Relaxed structures: WRuB4

Films of WRuB4 with (11-20) faces were cut to different thicknesses. Each has the bulk's composition, and bare surfaces. The in-plane lattice was held at the bulk's, and all atoms relaxed.

WRuB4 (P-6m2), relaxed in PBEsol (GPAW):
{"group": "P-6m2", "cell": {"a": 2.903, "c": 7.474}, "sites": [["B", "2g", 0, 0, 0.2084], ["B", "2i", "2/3", "1/3", 0.3004], ["Ru", "1b", 0, 0, 0.5], ["W", "1e", "2/3", "1/3", 0]]}

The (11-20) surface of WRuB4 (P-6m2), 4.4 Å film, relaxed in r2SCAN (VASP):
18
Lattice="7.4873 0 0 0 5.056 0 0 0 15.9037" pbc="T T F"
B 1.631 0.892 6.592
B 5.856 0.892 6.592
B 2.247 2.47 6.613
B 5.24 2.47 6.613
Ru 3.744 0.957 6.682
W 0 2.398 6.678
W 0 0.02 7.952
B 1.573 3.414 7.952
Ru 3.744 3.407 7.952
B 5.914 3.414 7.952
B 2.261 5.018 7.952
B 5.227 5.018 7.952
Ru 3.744 0.957 9.221
W 0 2.398 9.225
B 1.631 0.892 9.311
B 5.856 0.892 9.311
B 2.247 2.47 9.29
B 5.24 2.47 9.29

The (11-20) surface of WRuB4 (P-6m2), 4.4 Å film, relaxed in PBEsol (GPAW):
18
Lattice="7.4738 0 0 0 5.0275 0 0 0 15.9037" pbc="T T F"
B 1.623 0.885 6.591
B 5.85 0.885 6.591
B 2.249 2.458 6.616
B 5.225 2.458 6.616
Ru 3.737 0.944 6.686
W 0 2.393 6.672
W 0 0.027 7.952
B 1.567 3.39 7.952
Ru 3.737 3.385 7.952
B 5.907 3.39 7.952
B 2.256 4.99 7.952
B 5.218 4.99 7.952
Ru 3.737 0.944 9.217
W 0 2.393 9.232
B 1.623 0.885 9.313
B 5.85 0.885 9.313
B 2.249 2.458 9.288
B 5.225 2.458 9.288

The (11-20) surface of WRuB4 (P-6m2), 5.8 Å film, relaxed in r2SCAN (VASP):
24
Lattice="7.4873 0 0 0 5.056 0 0 0 17.3555" pbc="T T F"
W 0 2.436 6.622
B 2.246 2.464 6.572
B 5.241 2.464 6.572
B 1.611 0.919 6.655
Ru 3.744 0.95 6.744
B 5.877 0.919 6.655
B 1.562 3.387 7.89
Ru 3.744 3.384 7.904
B 5.925 3.387 7.89
W 0 5.044 7.915
B 2.25 5.019 7.962
B 5.237 5.019 7.962
W 0 2.516 9.44
B 2.25 2.491 9.394
B 5.237 2.491 9.394
B 1.562 0.859 9.466
Ru 3.744 0.856 9.451
B 5.925 0.859 9.466
Ru 3.744 3.478 10.611
B 1.611 3.447 10.7
B 5.877 3.447 10.7
W 0 4.964 10.734
B 2.246 4.992 10.783
B 5.241 4.992 10.783

The (11-20) surface of WRuB4 (P-6m2), 5.8 Å film, relaxed in PBEsol (GPAW):
24
Lattice="7.4738 0 0 0 5.0275 0 0 0 17.3555" pbc="T T F"
W 0 2.421 6.622
B 2.251 2.455 6.581
B 5.223 2.455 6.581
B 1.608 0.909 6.652
Ru 3.737 0.939 6.748
B 5.866 0.909 6.652
B 1.555 3.365 7.899
Ru 3.737 3.364 7.914
B 5.919 3.365 7.899
W 0 5.022 7.921
B 2.248 4.994 7.971
B 5.226 4.994 7.971
Ru 3.737 0.851 9.441
W 0 2.508 9.435
B 2.248 2.48 9.385
B 5.226 2.48 9.385
B 1.555 0.852 9.456
B 5.919 0.852 9.456
Ru 3.737 3.453 10.608
B 1.608 3.423 10.703
B 5.866 3.423 10.703
W 0 4.935 10.734
B 2.251 4.969 10.775
B 5.223 4.969 10.775

The (11-20) surface of WRuB4 (P-6m2), 7.3 Å film, relaxed in r2SCAN (VASP):
30
Lattice="7.4873 0 0 0 5.056 0 0 0 18.8074" pbc="T T F"
B 1.614 0.926 6.609
B 5.874 0.926 6.609
W 0 2.415 6.589
B 2.274 2.468 6.603
B 5.213 2.468 6.603
Ru 3.744 0.948 6.719
W 0 0.009 7.917
B 1.556 3.39 7.907
B 5.932 3.39 7.907
B 2.249 5.026 7.943
B 5.238 5.026 7.943
Ru 3.744 3.389 7.956
B 1.557 0.829 9.404
Ru 3.744 0.805 9.404
B 5.93 0.829 9.404
W 0 2.529 9.404
B 2.24 2.516 9.404
B 5.247 2.516 9.404
W 0 0.009 10.89
B 1.556 3.39 10.901
Ru 3.744 3.389 10.852
B 5.932 3.39 10.901
B 2.249 5.026 10.864
B 5.238 5.026 10.864
Ru 3.744 0.948 12.088
B 1.614 0.926 12.199
B 5.874 0.926 12.199
W 0 2.415 12.218
B 2.274 2.468 12.205
B 5.213 2.468 12.205

The (11-20) surface of WRuB4 (P-6m2), 7.3 Å film, relaxed in PBEsol (GPAW):
30
Lattice="7.4738 0 0 0 5.0275 0 0 0 18.8074" pbc="T T F"
B 1.61 0.916 6.614
B 5.864 0.916 6.614
W 0 2.403 6.595
B 2.275 2.458 6.612
B 5.198 2.458 6.612
Ru 3.737 0.938 6.728
W 0 0.014 7.923
B 1.549 3.368 7.918
B 5.925 3.368 7.918
Ru 3.737 3.368 7.969
B 2.247 4.998 7.955
B 5.227 4.998 7.955
B 1.551 0.827 9.404
Ru 3.737 0.807 9.404
B 5.923 0.827 9.404
W 0 2.514 9.404
B 2.24 2.503 9.404
B 5.233 2.503 9.404
Ru 3.737 3.368 10.839
W 0 0.014 10.884
B 1.549 3.368 10.89
B 5.925 3.368 10.89
B 2.247 4.998 10.853
B 5.227 4.998 10.853
Ru 3.737 0.938 12.08
B 1.61 0.916 12.193
B 5.864 0.916 12.193
W 0 2.403 12.212
B 2.275 2.458 12.196
B 5.198 2.458 12.196

The (11-20) surface of WRuB4 (P-6m2), 8.7 Å film, relaxed in r2SCAN (VASP):
36
Lattice="7.4873 0 0 0 5.056 0 0 0 20.2592" pbc="T T F"
B 1.618 0.926 6.605
B 5.869 0.926 6.605
W 0 2.416 6.594
B 2.271 2.466 6.607
B 5.216 2.466 6.607
Ru 3.744 0.954 6.741
W 0 0.018 7.889
B 1.551 3.395 7.895
B 5.936 3.395 7.895
B 2.246 5.029 7.947
B 5.241 5.029 7.947
Ru 3.744 3.4 7.953
B 1.555 0.831 9.415
Ru 3.744 0.813 9.431
B 5.932 0.831 9.415
W 0 2.522 9.397
B 2.24 2.514 9.393
B 5.247 2.514 9.393
Ru 3.744 3.341 10.829
B 1.555 3.359 10.844
B 5.932 3.359 10.844
B 2.24 5.042 10.866
B 5.247 5.042 10.866
W 0 5.05 10.862
Ru 3.744 0.872 12.306
B 2.246 2.501 12.312
B 5.241 2.501 12.312
B 1.551 0.867 12.364
B 5.936 0.867 12.364
W 0 2.546 12.37
Ru 3.744 3.482 13.519
B 1.618 3.455 13.654
B 5.869 3.455 13.654
W 0 4.944 13.665
B 2.271 4.994 13.652
B 5.216 4.994 13.652

The (11-20) surface of WRuB4 (P-6m2), 8.7 Å film, relaxed in PBEsol (GPAW):
36
Lattice="7.4738 0 0 0 5.0275 0 0 0 20.2592" pbc="T T F"
B 1.615 0.916 6.617
B 5.858 0.916 6.617
W 0 2.404 6.604
B 2.272 2.458 6.617
B 5.202 2.458 6.617
Ru 3.737 0.947 6.756
W 0 0.021 7.903
B 1.546 3.373 7.91
B 5.928 3.373 7.91
Ru 3.737 3.379 7.967
B 2.245 5.002 7.963
B 5.229 5.002 7.963
B 1.55 0.827 9.419
Ru 3.737 0.812 9.436
B 5.923 0.827 9.419
W 0 2.507 9.399
B 2.24 2.5 9.394
B 5.233 2.5 9.394
B 1.55 3.34 10.841
Ru 3.737 3.326 10.823
B 5.923 3.34 10.841
W 0 5.021 10.86
B 2.24 5.014 10.865
B 5.233 5.014 10.865
B 1.546 0.859 12.349
Ru 3.737 0.865 12.292
B 5.928 0.859 12.349
B 2.245 2.488 12.296
B 5.229 2.488 12.296
W 0 2.535 12.356
Ru 3.737 3.461 13.503
B 1.615 3.43 13.642
B 5.858 3.43 13.642
B 2.272 4.971 13.642
B 5.202 4.971 13.642
W 0 4.918 13.656
